Relaxed surfaces of ZnTeAs2K6 (R-3m)

Miller indices refer to the conventional cell with roughly a = 5.7 Å, c = 40.8 Å. A slab's termination, or an adsorbate's site, needn't be the most stable one. Unless it was free, the lattice is the bulk crystal's, which may come from another functional.

A (0001) slab (2 As, 6 K, 1 Te and 1 Zn atoms), relaxed in r2SCAN+rVV10 with the first 3 atoms held:
10
Lattice="5.6956 0 0 -2.8478 4.9325 0 0 0 26.8783" pbc="T T F"
K 2.848 1.644 12.494
As 0 3.288 13.515
K 0 0 14.47
K 0 0 7.832
Te 2.848 1.644 8.964
K 0 3.288 10.219
Zn 0 3.288 15.801
K 2.848 1.644 17.038
As 0 3.288 18.087
K 0 0 19.05

A (01-12) slab (6 As, 18 K, 3 Te and 3 Zn atoms), relaxed in r2SCAN+rVV10:
30
Lattice="5.6956 0 0 0 13.9933 0 0 0 28.968" pbc="T T F"
K 0 11.707 7.785
K 2.848 7.399 8.419
K 0 2.43 8.86
As 2.848 10.588 9.162
Te 0 5.832 9.641
Zn 2.848 12.847 9.592
As 2.848 1.058 10.181
K 0 9.198 10.587
K 2.848 4.263 10.994
K 0 13.719 11.563
K 2.848 10.818 12.574
K 0 6.235 13.162
K 2.848 1.276 13.639
As 0 9.454 13.977
Te 2.848 4.678 14.484
Zn 0 11.675 14.484
As 0 13.896 14.991
K 2.848 8.081 15.329
K 0 3.122 15.806
K 2.848 12.533 16.394
K 0 9.631 17.405
K 2.848 5.094 17.974
K 0 0.159 18.381
As 2.848 8.299 18.787
Te 0 3.525 19.327
Zn 2.848 10.504 19.376
As 2.848 12.762 19.806
K 0 6.927 20.108
K 2.848 1.958 20.549
K 0 11.643 21.183

A (01-15) slab (6 As, 18 K, 3 Te and 3 Zn atoms), relaxed in r2SCAN+rVV10 with the first 14 atoms held:
30
Lattice="5.6956 0 0 2.8478 15.8928 0 0 0 28.9846" pbc="T T F"
K 5.696 11.697 12.001
K 5.696 0.3 12.798
K 2.848 3.42 12.762
Te 2.848 9.806 12.78
K 5.696 7.916 13.558
As 5.696 14.525 13.711
K 2.848 12.801 14.589
Zn 2.848 0.584 14.89
K 5.696 4.261 15.191
As 2.848 2.536 16.07
K 2.848 9.146 16.223
K 5.696 0.868 16.983
Te 5.696 7.255 17.001
K 5.696 13.642 17.019
K 2.848 14.338 7.77
K 2.848 2.672 8.473
Te 5.696 12.511 8.605
K 2.848 10.783 9.35
As 5.696 1.229 9.488
K 5.696 15.39 10.438
Zn 5.696 3.225 10.609
K 2.848 6.72 11.076
As 5.696 5.115 11.886
K 2.848 5.47 17.617
As 2.848 11.9 17.9
K 5.696 10.254 18.782
Zn 2.848 13.84 19.106
K 2.848 1.56 19.419
As 2.848 15.834 20.233
K 5.696 14.299 21.257

A (0 1 -1 14) slab (10 As, 30 K, 5 Te and 5 Zn atoms), relaxed in r2SCAN+rVV10 with the first 27 atoms held:
50
Lattice="5.6956 0 0 0 26.7365 0 0 0 30.3228" pbc="T T F"
K 0 12.592 12.086
Zn 0 1.257 12.296
Te 2.848 14.626 12.296
K 0 16.659 12.506
K 0 20.652 12.799
As 2.848 22.587 12.841
K 0 24.488 12.827
K 2.848 0.516 14.273
As 0 2.418 14.259
K 2.848 4.353 14.302
K 2.848 8.345 14.595
Te 0 10.379 14.805
Zn 2.848 23.747 14.805
K 2.848 12.413 15.015
K 2.848 16.405 15.308
K 2.848 20.242 15.337
As 0 18.34 15.351
K 0 0.106 16.811
K 0 23.006 16.783
As 2.848 24.908 16.769
K 0 4.099 17.104
Te 2.848 6.132 17.314
Zn 0 19.501 17.314
K 0 8.166 17.524
K 0 12.159 17.817
K 0 15.995 17.846
As 2.848 14.094 17.86
K 0 5.978 7.593
K 0 2.267 7.847
As 2.848 4.226 7.934
Zn 2.848 5.537 9.811
K 2.848 24.912 10.298
As 0 0.043 10.358
K 2.848 2.019 10.461
K 0 4.685 11.675
As 2.848 6.664 11.806
K 0 8.36 11.842
K 2.848 18.706 19.26
As 0 20.63 19.299
K 2.848 22.605 19.292
K 2.848 26.654 19.557
Te 0 1.964 19.831
Zn 2.848 15.197 19.862
K 2.848 3.917 20.001
As 2.848 16.44 21.78
K 0 18.274 21.815
K 0 14.636 22.005
K 0 22.601 22.029
Te 2.848 24.466 22.207
K 0 26.467 22.487

A (0001) slab (4 As, 12 K, 2 Te and 2 Zn atoms), relaxed in r2SCAN+rVV10 with the first 10 atoms held:
20
Lattice="5.6956 0 0 0 9.865 0 0 0 29.1614" pbc="T T F"
As 2.848 1.644 12.3
As 0 6.577 12.3
K 0 3.288 13.255
K 2.848 8.221 13.255
Zn 2.848 1.644 14.581
Zn 0 6.577 14.581
K 0 0 15.906
K 2.848 4.932 15.906
As 2.848 1.644 16.862
As 0 6.577 16.862
K 2.848 0.377 6.347
Te 0 9.467 7.596
K 0 6.645 9.067
K 0 0.299 10.921
K 2.848 4.809 11.549
K 2.848 8.345 17.613
K 0 2.989 18.241
K 0 6.508 20.094
Te 0 3.687 21.565
K 2.848 2.911 22.814

A (0001) slab (4 As, 12 K, 2 Te and 2 Zn atoms), relaxed in r2SCAN+rVV10 with the first 12 atoms held:
20
Lattice="5.6956 0 0 -2.8478 4.9325 0 0 0 40.4797" pbc="T T F"
K 2.848 1.644 12.494
As 0 3.288 13.515
K 0 0 14.47
Zn 0 3.288 15.796
K 2.848 1.644 17.122
As 0 3.288 18.077
K 0 0 19.098
K 0 3.288 21.381
Te 0 0 22.597
K 2.848 1.644 23.812
K 0 0 26.095
As 2.848 1.644 27.117
K 0 0 7.851
Te 2.848 1.644 8.963
K 0 3.288 10.224
K 0 3.288 28.053
Zn 2.848 1.644 29.402
K 0 0 30.641
As 2.848 1.644 31.687
K 0 3.288 32.656
